Relaxed structures: Fm-3m Pd(100) on Pnma SrNbO3(010)

4 cells of Pd(100) on 1 of SrNbO3(010), with [01-1] along [100]; the film is strained by +3.1% and +3.0% in the plane and −4.8% along its normal. The learned potential PET-MAD placed the film on the substrate, for up to three pairs of terminations. DFT then relaxed up to 6 Å on each side of the interface, with the rest of the substrate held and the rest of the film rigid, and the same atoms of each slab alone.

The interface (Nb6O18Pd24Sr6), relaxed in r2SCAN+rVV10:
54
Lattice="5.6759 0 0 0 5.6838 0 0 0 34.56" pbc="T T F"
O 0.062 0.276 6.641
O 2.923 2.554 6.641
Sr 2.696 0.089 6.8
Sr 5.523 2.749 6.802
O 1.268 4.12 8.475
O 4.104 4.405 8.479
Nb 2.821 2.851 8.626
Nb 5.66 5.675 8.626
O 1.55 1.28 8.817
O 4.391 1.563 8.826
O 2.805 3.05 10.645
O 5.65 5.47 10.645
Sr 2.918 0.006 10.699
Sr 0.081 2.835 10.702
O 1.511 1.334 12.455
O 4.349 1.505 12.452
Nb 2.852 2.85 12.688
O 1.337 4.172 12.725
O 4.175 4.351 12.722
Nb 0.014 5.672 12.688
O 0.011 0.168 14.588
O 2.853 2.673 14.587
Sr 2.845 0.044 14.818
Sr 0.006 2.794 14.818
O 1.429 4.262 16.228
O 4.266 4.261 16.23
O 1.425 1.423 16.465
O 4.262 1.416 16.467
Nb 2.846 2.887 16.831
Nb 0.009 5.633 16.829
Pd 1.422 1.396 18.717
Pd 4.26 1.395 18.717
Pd 1.421 4.24 18.763
Pd 4.258 4.238 18.762
Pd 0.003 0 20.651
Pd 0.003 2.817 20.654
Pd 2.842 2.801 20.651
Pd 2.841 5.668 20.655
Pd 1.423 1.401 22.509
Pd 4.261 1.401 22.509
Pd 1.422 4.243 22.497
Pd 4.261 4.243 22.497
Pd 0.004 2.822 24.332
Pd 2.842 2.822 24.332
Pd 0.004 5.664 24.332
Pd 2.842 5.664 24.332
Pd 1.423 1.402 26.166
Pd 4.261 1.402 26.166
Pd 1.423 4.244 26.166
Pd 4.261 4.244 26.166
Pd 0.005 2.824 27.99
Pd 2.843 2.824 27.99
Pd 0.005 5.665 27.99
Pd 2.843 5.665 27.99

The strained slab of Fm-3m Pd(100) alone (Pd24), relaxed in r2SCAN+rVV10:
24
Lattice="5.6759 0 0 0 5.6838 0 0 0 22.4" pbc="T T F"
Pd 1.423 1.41 6.623
Pd 4.262 1.407 6.624
Pd 1.422 4.248 6.622
Pd 4.261 4.245 6.624
Pd 0.002 2.827 8.45
Pd 0.003 5.668 8.448
Pd 2.84 5.668 8.447
Pd 2.841 2.826 8.451
Pd 1.42 1.403 10.282
Pd 4.258 1.402 10.283
Pd 1.42 4.246 10.283
Pd 4.258 4.245 10.283
Pd 0.001 2.822 12.119
Pd 2.839 2.822 12.119
Pd 0.001 5.664 12.119
Pd 2.839 5.664 12.119
Pd 1.42 1.402 13.953
Pd 4.258 1.402 13.953
Pd 1.42 4.244 13.953
Pd 4.258 4.244 13.953
Pd 0.003 2.824 15.778
Pd 2.84 2.824 15.778
Pd 0.003 5.665 15.778
Pd 2.84 5.665 15.778

The interface (Nb6O18Pd24Sr6), relaxed in r2SCAN+rVV10:
54
Lattice="5.6759 0 0 0 5.6838 0 0 0 35.84" pbc="T T F"
O 1.391 1.431 6.931
O 4.231 1.425 6.934
Nb 5.648 0.024 7.006
Nb 2.81 2.834 7.005
O 1.398 4.272 7.04
O 4.234 4.267 7.037
Sr 5.636 2.855 8.825
Sr 2.797 5.68 8.826
O 5.674 0.112 8.944
O 2.835 2.727 8.943
O 4.098 4.42 10.848
O 1.26 4.108 10.85
Nb 2.837 2.849 10.951
Nb 5.674 5.68 10.951
O 1.567 1.271 11.067
O 4.404 1.574 11.068
O 2.8 3.073 12.94
O 5.674 5.455 12.941
Sr 0.049 2.858 13.005
Sr 2.88 5.671 13.004
O 4.293 1.457 14.628
O 1.456 1.385 14.685
Nb 0.008 0.019 15.031
Nb 2.853 2.824 15.032
O 1.386 4.227 15.123
O 4.225 4.298 15.06
O 5.603 0.339 16.844
O 2.904 2.506 16.846
Sr 2.887 0.018 17.328
Sr 0.002 2.823 17.329
Pd 1.432 1.418 19.787
Pd 4.27 1.419 19.8
Pd 1.433 4.262 19.751
Pd 4.271 4.26 19.759
Pd 0.016 2.847 21.63
Pd 2.849 2.846 21.618
Pd 0.016 5.676 21.618
Pd 2.85 5.675 21.631
Pd 1.432 1.419 23.464
Pd 4.27 1.419 23.463
Pd 1.433 4.261 23.466
Pd 4.271 4.261 23.465
Pd 0.013 2.84 25.29
Pd 2.852 2.84 25.29
Pd 0.013 5.682 25.29
Pd 2.852 5.682 25.29
Pd 1.433 1.42 27.124
Pd 4.271 1.42 27.124
Pd 1.433 4.262 27.124
Pd 4.271 4.262 27.124
Pd 0.015 -0.001 28.948
Pd 2.853 -0.001 28.948
Pd 0.015 2.841 28.948
Pd 2.853 2.841 28.948
